Relaxed structures: amorphous Co59Zr20Fe15B6

A learned potential made each cell by melting and quenching, and DFT then relaxed it at 0 K.

A cell of the glass, with its volume free (B6Co58Fe15Zr20), relaxed in r2SCAN:
99
Lattice="10.8764 0 0 0 10.8764 0 0 0 10.8764" pbc="T T T"
Co 2.693 0.931 0.053
Fe 2.374 9.543 0.481
Zr 3.017 3.737 0.744
Co 0.788 2.184 0.756
Zr 6.224 7.699 0.832
Fe 9.112 1.159 0.883
Co 10.524 6.393 0.895
Co 4.916 1.546 0.973
Zr 6.165 4.383 1.038
Co 8.957 7.985 1.138
Co 4.612 10.025 1.111
Zr 9.626 3.936 1.245
Co 4.174 6.008 1.335
Co 6.95 10.252 1.603
Co 0.811 10.84 1.641
Co 0.775 8.387 1.926
Fe 3.199 7.925 2.028
Fe 6.972 1.972 2.066
Co 1.509 5.841 2.169
Fe 8.181 6.023 2.239
Co 2.966 1.169 2.282
Co 9.479 9.892 2.31
Co 10.439 1.446 2.875
B 8.779 2.461 3.077
Co 7.379 4.034 3.142
Fe 5.169 0.403 3.158
Fe 4.595 2.937 3.151
Fe 7.563 8.4 3.196
Zr 1.468 3.196 3.283
Co 6.169 6.462 3.338
Fe 5.12 8.834 3.32
Fe 2.834 9.928 3.409
Co 8.044 0.494 3.548
B 1.427 0.707 3.688
Zr 10.06 7.259 3.789
Zr 3.741 5.792 3.895
Co 0.297 9.934 3.852
Co 9.757 4.105 4.003
Co 1.735 7.825 4.009
B 6.612 10.074 4.25
Co 3.333 1.371 4.64
Co 1.189 5.632 4.597
Co 7.891 2.573 4.871
Co 5.684 3.979 4.936
Co 8.754 9.416 4.95
Co 5.715 1.578 5.112
Co 3.169 3.731 5.189
Zr 7.838 5.459 5.248
Zr 10.127 1.195 5.371
Co 4.757 10.262 5.451
Co 0.54 3.629 5.568
Co 1.966 10.606 5.593
Zr 6.347 8.096 5.778
B 0.621 7.121 5.905
Fe 7.441 0.205 5.998
B 9.35 3.58 6.059
Zr 3.042 8.177 6.066
Co 0.241 9.171 6.098
Co 1.831 1.981 6.347
Co 10.167 5.513 6.412
Fe 9.367 7.758 6.717
B 9.374 10.076 6.777
Co 4.21 2.712 6.909
Zr 7.044 2.91 7.139
Zr 5.002 5.322 7.096
Co 3.588 0.426 7.236
Zr 1.841 5.124 7.217
Co 0.352 0.406 7.598
Co 10.655 2.933 7.576
Co 7.602 9.276 7.631
Co 7.717 6.361 7.719
Co 5.962 0.461 7.85
Co 0.976 7.498 7.786
Co 4.862 9.237 7.835
Fe 8.914 4.26 8.28
Co 3.502 7.108 8.32
Co 10.092 9.239 8.502
Zr 8.701 0.685 8.646
Zr 2.04 9.61 8.66
Co 5.997 7.466 8.776
Zr 1.972 2.184 8.895
Co 3.281 4.476 9.129
Co 6.714 4.822 9.167
Zr 10.222 6.277 9.181
Zr 5.034 2.623 9.398
Fe 8.241 8.067 9.536
Co 4.333 0.003 9.668
Co 10.164 2.583 9.777
Co 6.396 9.693 9.768
Co 4.823 5.832 10.017
Co 0.144 0.252 10.223
Co 7.876 2.976 10.199
Co 4.204 8.475 10.16
Co 0.83 4.324 10.311
Zr 2.11 6.734 10.469
Co 6.796 0.956 10.577
Co 8.042 5.957 10.64
Fe 10.851 8.802 10.648
Co 8.672 9.977 10.738

A cell of the glass, with its volume free (B6Co60Fe15Zr20), relaxed in r2SCAN:
101
Lattice="10.9456 0 0 0 10.9456 0 0 0 10.9456" pbc="T T T"
Co 2.207 3.744 0.121
Fe 4.558 3.785 0.056
Co 1.868 8.411 0.109
Co 5.546 5.983 0.26
Zr 6.498 8.397 0.326
B 0.89 10.291 0.254
Zr 10.601 3.273 0.458
Co 1.554 1.403 0.692
Co 6.471 0.353 0.807
Co 10.248 5.77 1.044
Fe 7.866 5.926 1.043
B 4.748 9.964 0.963
Fe 8.701 1.49 1.05
Co 2.778 10.387 1.127
Co 3.853 7.98 1.437
B 5.418 2.467 1.534
Co 3.649 5.3 1.59
Zr 10.541 8.551 1.601
Co 3.35 2.363 1.704
Fe 1.542 6.579 1.678
Co 10.706 0.3 1.756
Fe 6.144 4.566 2.318
Co 8.055 7.797 2.389
Co 5.641 6.8 2.632
Co 7.013 2.117 2.681
Co 5.707 9.13 2.732
Zr 1.613 3.904 2.847
Zr 4.742 0.492 2.936
Zr 8.847 3.988 2.869
Zr 8.116 10.484 2.855
Co 1.942 0.612 3.068
Fe 2.654 9.238 3.216
Co 10.287 6.178 3.336
B 4.261 5.223 3.406
Co 4.661 3.291 3.494
Co 3.086 6.783 3.502
Fe 0.173 10.14 3.884
Zr 10.413 1.877 3.985
B 1.32 6.023 3.985
Fe 7.718 6.036 4.03
Co 0.874 7.943 3.983
Co 9.402 8.346 4.172
Co 2.994 2.084 4.51
Co 6.973 8.254 4.588
Co 6.869 3.727 4.661
Co 7.854 1.59 4.841
Co 5.422 5.777 4.833
Co 2.952 4.78 4.962
Co 0.357 4.711 5.134
Co 6.525 10.53 5.078
Co 5.44 1.692 5.163
Co 9.316 10.505 5.311
B 1.523 3.116 5.37
Zr 4.313 8.139 5.367
Co 1.146 0.867 5.457
Co 9.464 6.576 5.643
Co 3.905 10.777 5.553
Fe 1.886 9.623 5.777
Co 1.745 6.757 5.851
Zr 8.995 4.121 6.231
Co 10.819 8.429 6.171
Co 9.485 1.506 6.49
Zr 4.888 3.839 6.462
Co 8.353 8.788 6.474
Zr 6.927 6.518 6.891
Co 5.969 9.284 6.94
Co 7.142 2.26 6.975
Co 0.332 2.827 6.986
Fe 1.983 4.488 7.098
Zr 2.769 1.572 7.34
Co 3.736 6.147 7.286
Fe 5.421 0.727 7.414
Co 0.016 5.901 7.404
Fe 7.836 10.93 7.491
Zr 10.906 10.66 7.718
Fe 3.73 9.937 7.853
Zr 1.783 8.036 8.13
Fe 9.735 7.725 8.295
Co 7.335 4.13 8.365
Fe 5.085 7.728 8.618
Co 7.537 8.499 8.673
Co 5.332 2.764 8.753
Zr 9.326 2.312 8.859
Co 3.247 3.809 8.919
Co 5.299 5.147 8.991
Co 0.748 4.499 9.18
Co 1.284 2.228 9.337
Co 9.378 5.219 9.32
Co 5.9 10.143 9.293
Co 6.954 1.262 9.429
Co 1.983 10.698 9.527
Co 7.283 6.258 9.578
Co 10.917 9.11 9.844
Zr 3.073 6.19 10.132
Co 0.345 6.687 10.131
Co 3.896 9.144 10.121
Co 10.695 0.696 10.295
Zr 8.644 10.262 10.304
Zr 4.188 1.057 10.412
Co 9.041 7.502 10.605
Zr 7.195 3.458 10.936

A cell of the glass, with its volume free (B6Co58Fe15Zr20), relaxed in r2SCAN:
99
Lattice="10.8758 0 0 0 10.8758 0 0 0 10.8758" pbc="T T T"
Co 10.138 0.415 0.002
Fe 4.208 2.334 0.065
Co 8.791 4.782 0.073
B 5.981 7.668 0.141
Co 5.754 9.752 0.318
Fe 1.418 1.264 0.484
Co 10.284 2.964 0.5
Co 3.472 10.747 0.459
Co 6.091 1.247 0.727
Fe 0.119 5.496 0.829
Zr 2.295 3.77 1.11
Co 4.929 6.329 1.121
Fe 7.528 6.487 1.141
Co 9.742 7.434 1.116
Co 2.287 6.353 1.191
Zr 1.197 9.058 1.212
Zr 5.969 4.079 1.286
Co 8.478 9.439 1.347
B 3.155 1.441 1.732
Co 8.25 2.981 1.683
B 6.931 10.669 1.781
B 0.024 0.486 1.9
Co 8.918 0.809 1.991
Fe 6.344 8.405 2.13
Co 4.626 2.436 2.538
Co 0.201 2.516 2.575
Co 1.84 0.284 2.654
Co 10.272 9.572 2.842
Co 6.813 1.578 2.935
Zr 9.18 5.041 2.978
Co 0.389 7.149 3.044
Zr 3.623 7.466 3.026
Zr 4.537 10.499 3.018
Co 6.239 6.154 3.149
Co 8.516 7.655 3.202
Co 1.273 4.977 3.284
Co 3.791 4.848 3.363
Co 1.67 9.047 3.941
Co 8.832 2.454 3.979
Zr 7.768 10.176 4.011
Zr 2.695 2.466 4.119
Zr 10.761 0.682 4.47
Zr 6.181 3.766 4.521
Co 6.148 8.102 4.544
Co 5.236 1.233 4.642
Fe 0.033 3.46 4.764
Co 2.498 0.027 5.036
Co 7.682 6.348 5.046
Co 1.929 6.928 4.987
Co 10.466 5.767 5.108
Co 4.815 6.133 5.109
Zr 10.099 8.367 5.241
Co 3.976 8.648 5.38
Co 7.438 1.458 5.572
Co 2.016 4.734 5.674
Co 8.608 4.099 5.756
B 4.242 10.717 5.947
Co 4.102 3.879 6.264
Fe 6.116 10.039 6.303
Co 9.042 10.578 6.314
Fe 1.809 9.001 6.419
Co 1.473 2.317 6.494
Co 5.111 1.614 6.805
Co 9.401 2.078 6.768
Co 5.979 7.569 6.847
Co 0.488 0.17 6.918
Co 6.44 5.205 6.856
Co 10.704 4.093 7.038
Fe 8.772 6.212 7.079
Co 2.911 0.493 7.288
Fe 6.944 3.015 7.39
Zr 0.641 6.454 7.413
B 3.386 2.394 7.504
Zr 3.816 6.253 7.534
Fe 3.989 9.175 7.629
Co 7.39 0.646 7.791
Zr 8.113 8.752 7.817
Co 10.665 8.919 7.859
Co 2.259 4.086 8.107
Co 8.754 4.274 8.36
Co 2.174 8.007 8.544
Co 9.567 0.159 8.593
Fe 4.833 3.495 8.67
Zr 0.231 2.282 8.957
Co 5.839 8.6 9.003
Zr 5.072 0.396 9.106
Zr 1.647 10.359 9.245
Zr 6.588 5.841 9.34
Co 2.75 1.917 9.355
Co 10.821 4.792 9.442
Co 9.288 6.673 9.548
Fe 2.07 5.718 9.786
Zr 7.846 2.374 9.934
Co 0.582 7.446 10.08
Co 9.89 9.148 10.11
Fe 7.738 10.612 10.154
Co 4.117 4.95 10.303
Fe 7.77 8.219 10.425
Zr 3.711 8.068 10.466

A cell of the glass, with its volume free (B6Co60Fe15Zr20), relaxed in r2SCAN:
101
Lattice="10.9329 0 0 0 10.9329 0 0 0 10.9329" pbc="T T T"
Co 1.031 3.57 0.029
Co 3.262 4.477 0.068
Zr 6.716 8.569 0.052
Co 3.411 9.194 0.415
Co 0.605 1.194 0.65
Co 10.147 4.976 0.612
Co 8.854 1.505 0.748
Zr 5.884 5.518 0.79
Co 4.91 3.019 0.913
B 2.452 0.305 1.061
Fe 9.298 8.845 1.101
Fe 8.406 6.453 1.242
Fe 0.902 9.67 1.291
Co 6.518 1.44 1.443
Co 7.925 3.888 1.599
B 10.04 0.032 1.658
Fe 10.885 7.174 1.653
Co 5.584 10.071 1.792
Co 2.258 7.499 1.882
Co 1.264 5.092 2.032
Co 4.61 7.845 2.045
Co 7.881 10.418 1.976
Co 3.63 5.53 2.147
Zr 10.401 2.834 2.167
Zr 2.631 2.892 2.314
Fe 4.281 0.921 2.51
B 7.945 2.147 2.678
Co 6.959 7.943 2.668
Co 3.018 9.738 2.698
Co 9.863 5.287 2.885
Co 10.202 9.408 3.168
Zr 1.048 0.426 3.349
Zr 5.829 3.436 3.379
Co 7.557 5.622 3.443
B 1.272 8.642 3.36
Co 9.186 0.828 3.469
Co 5.257 6.147 3.582
Co 9.11 7.425 3.612
Co 6.724 0.829 3.767
Co 0.804 6.505 3.874
Fe 8.745 3.593 4.154
Co 2.878 4.797 4.191
Co 0.583 4.066 4.289
Zr 5.12 9.613 4.271
B 3.269 0.346 4.364
Co 4.775 1.571 4.875
Zr 3.034 7.353 4.854
Zr 8.117 9.776 4.922
Co 10.558 2.006 4.96
Fe 6.511 7.305 5.121
Co 2.149 9.767 5.097
Co 9.9 5.577 5.205
Fe 0.1 8.248 5.285
Co 10.453 10.601 5.303
Zr 2.349 2.427 5.623
Co 7.457 4.888 5.728
Co 8.623 7.225 6.031
Zr 7.45 2.124 6.087
Zr 4.7 4.512 6.143
Co 1.498 5.435 6.171
Co 6.061 10.929 6.415
Co 3.729 10.85 6.455
Co 4.97 8.423 6.601
Zr 10.382 3.596 6.917
Co 9.715 1.012 7.088
Zr 1.103 0.104 7.246
Co 4.731 2.157 7.161
Co 6.189 6.236 7.24
Co 10.62 6.79 7.218
Fe 9.747 9.322 7.16
Co 3.664 6.548 7.492
Co 8.616 5.5 7.785
Zr 7.362 8.424 7.827
Co 8.018 10.889 8.017
Fe 6.767 3.925 8.252
Co 0.552 8.746 8.444
Zr 3.111 9.058 8.427
Co 3.139 1.146 8.473
Co 6.338 1.392 8.541
Zr 2.347 3.881 8.513
Fe 1.557 6.56 8.529
Co 5.603 10.036 8.604
Co 8.773 2.218 9.01
Co 0.542 1.974 9.115
Fe 4.806 5.269 9.104
Fe 5.149 7.633 9.1
Co 10.654 4.54 9.249
Co 4.707 2.993 9.451
Co 7.086 6.261 9.56
Zr 9.742 7.084 9.811
Zr 10.042 10.645 9.916
Co 1.84 10.706 10.015
Fe 8.412 4.424 10.133
Co 7.343 0.157 10.395
Co 6.831 2.691 10.443
B 10.127 2.665 10.508
Co 1.257 8.243 10.532
Zr 4.697 0.421 10.593
Co 2.71 2.029 10.693
Fe 3.5 6.923 10.675
Co 1.325 5.933 10.778
